Relaxed surfaces of YLa4Te7 (C2/m)

Miller indices refer to the conventional cell with roughly a = 14.8 Å, b = 4.4 Å, c = 13.4 Å, beta = 105.2°. A slab's termination, or an adsorbate's site, needn't be the most stable one. Unless it was free, the lattice is the bulk crystal's, which may come from another functional.

A (001) slab (4 La, 7 Te and 1 Y atoms), relaxed in RPBE with the first 5 atoms held:
12
Lattice="4.4752 0 0 -2.2376 7.4743 0 0 0 27.1299" pbc="T T F"
La 2.238 7.178 10.911
Te 0 4.997 11.862
Te 0 1.259 13.734
La 2.238 3.619 14.063
Te 0 5.344 15.891
Te 2.238 5.767 7.983
La 0 3.779 8.895
Te 2.238 1.667 9.745
Y 2.238 7.434 16.656
Te 2.238 2.01 17.393
La 0 4.005 18.676
Te 2.238 6.089 19.492

A (001) slab (4 La, 7 Te and 1 Y atoms), relaxed in RPBE with the first 8 atoms held:
12
Lattice="4.4752 0 0 -2.2376 7.4743 0 0 0 27.1299" pbc="T T F"
Te 2.238 6.089 6.388
La 0 4.005 7.204
Te 2.238 2.01 8.487
Y 2.238 7.434 9.223
Te 0 5.344 9.989
La 2.238 3.619 11.817
Te 0 1.259 12.146
Te 0 4.997 14.018
La 2.238 7.169 15.066
Te 2.238 1.652 16.209
La 0 3.776 16.997
Te 2.238 5.75 17.954

A (001) slab with H added as an adsorbate (1 H, 8 La, 14 Te and 2 Y atoms), relaxed in RPBE with the first 16 atoms held:
25
Lattice="2.2376 7.4743 0 -8.9504 0 0 0 0 27.1299" pbc="T T F"
Te -6.713 5.767 6.733
Te -2.238 5.767 6.733
La -4.475 3.779 7.645
La 0 3.779 7.645
Te -6.713 1.667 8.495
Te -2.238 1.667 8.495
La -6.713 7.178 9.661
La -2.238 7.178 9.661
Te -4.475 4.997 10.612
Te 0 4.997 10.612
Te -4.475 1.259 12.484
Te 0 1.259 12.484
La -6.713 3.619 12.813
La -2.238 3.619 12.813
Te -4.475 5.344 14.641
Te 0 5.344 14.641
Y -4.513 0.012 15.353
Y -6.68 7.415 15.464
Te -2.218 2.081 15.811
Te -6.736 2.129 16.067
La -4.228 4.05 17.583
La -0.229 4.073 17.574
Te -6.697 6.031 18.23
Te -2.233 6.477 18.154
H -2.228 3.465 18.571

A (001) slab with H added as an adsorbate (1 H, 8 La, 14 Te and 2 Y atoms), relaxed in RPBE with the first 16 atoms held:
25
Lattice="2.2376 7.4743 0 -8.9504 0 0 0 0 27.1299" pbc="T T F"
Te -6.713 5.767 6.733
Te -2.238 5.767 6.733
La -4.475 3.779 7.645
La 0 3.779 7.645
Te -6.713 1.667 8.495
Te -2.238 1.667 8.495
La -6.713 7.178 9.661
La -2.238 7.178 9.661
Te -4.475 4.997 10.612
Te 0 4.997 10.612
Te -4.475 1.259 12.484
Te 0 1.259 12.484
La -6.713 3.619 12.813
La -2.238 3.619 12.813
Te -4.475 5.344 14.641
Te 0 5.344 14.641
Y -6.706 7.343 15.376
Y -4.488 0.069 15.83
Te -2.099 2.077 15.848
Te -6.858 2.073 15.858
H -4.48 1.425 17.444
La -4.479 3.7 17.368
La 0.012 4.011 17.437
Te -6.645 5.992 18.186
Te -2.314 5.814 18.431

A (001) slab with OH added as an adsorbate (1 H, 8 La, 1 O, 14 Te and 2 Y atoms), relaxed in RPBE with the first 16 atoms held:
26
Lattice="2.2376 7.4743 0 -8.9504 0 0 0 0 27.1299" pbc="T T F"
Te -6.713 5.767 6.733
Te -2.238 5.767 6.733
La -4.475 3.779 7.645
La 0 3.779 7.645
Te -6.713 1.667 8.495
Te -2.238 1.667 8.495
La -6.713 7.178 9.661
La -2.238 7.178 9.661
Te -4.475 4.997 10.612
Te 0 4.997 10.612
Te -4.475 1.259 12.484
Te 0 1.259 12.484
La -6.713 3.619 12.813
La -2.238 3.619 12.813
Te -4.475 5.344 14.641
Te 0 5.344 14.641
Y -0.044 0.02 15.326
Y -2.202 7.407 15.458
Te -6.692 2.087 15.749
Te -2.262 2.135 16.089
La -4.726 4.063 17.624
La 0.277 4.05 17.639
Te -6.698 6.526 18.143
Te -2.225 6.02 18.243
O -6.705 3.277 18.876
H -6.709 2.311 19.018

A (001) slab with OH added as an adsorbate (1 H, 8 La, 1 O, 14 Te and 2 Y atoms), relaxed in RPBE with the first 16 atoms held:
26
Lattice="2.2376 7.4743 0 -8.9504 0 0 0 0 27.1299" pbc="T T F"
Te -6.713 5.767 6.733
Te -2.238 5.767 6.733
La -4.475 3.779 7.645
La 0 3.779 7.645
Te -6.713 1.667 8.495
Te -2.238 1.667 8.495
La -6.713 7.178 9.661
La -2.238 7.178 9.661
Te -4.475 4.997 10.612
Te 0 4.997 10.612
Te -4.475 1.259 12.484
Te 0 1.259 12.484
La -6.713 3.619 12.813
La -2.238 3.619 12.813
Te -4.475 5.344 14.641
Te 0 5.344 14.641
Y -2.213 7.427 15.414
Y 2.212 7.433 15.409
Te -6.7 2.081 15.98
Te -2.25 2.085 16.003
La -4.482 4.074 17.475
La 0.004 3.965 17.788
Te -6.641 6.197 18.201
Te -2.314 6.196 18.211
O 0.016 2.779 19.533
H 0.025 2.01 20.12

A (001) slab (8 La, 14 Te and 2 Y atoms), relaxed in RPBE with the first 16 atoms held:
24
Lattice="2.2376 7.4743 0 -8.9504 0 0 0 0 27.1299" pbc="T T F"
Te -6.713 5.767 6.733
Te -2.238 5.767 6.733
La -4.475 3.779 7.645
La 0 3.779 7.645
Te -6.713 1.667 8.495
Te -2.238 1.667 8.495
La -6.713 7.178 9.661
La -2.238 7.178 9.661
Te -4.475 4.997 10.612
Te 0 4.997 10.612
Te -4.475 1.259 12.484
Te 0 1.259 12.484
La -6.713 3.619 12.813
La -2.238 3.619 12.813
Te -4.475 5.344 14.641
Te 0 5.344 14.641
Y -6.714 7.432 15.405
Y -2.238 7.434 15.403
Te -6.716 2.015 16.127
Te -2.237 2.016 16.129
La -4.477 4.001 17.421
La 0 4.01 17.425
Te -6.713 6.088 18.232
Te -2.24 6.088 18.233
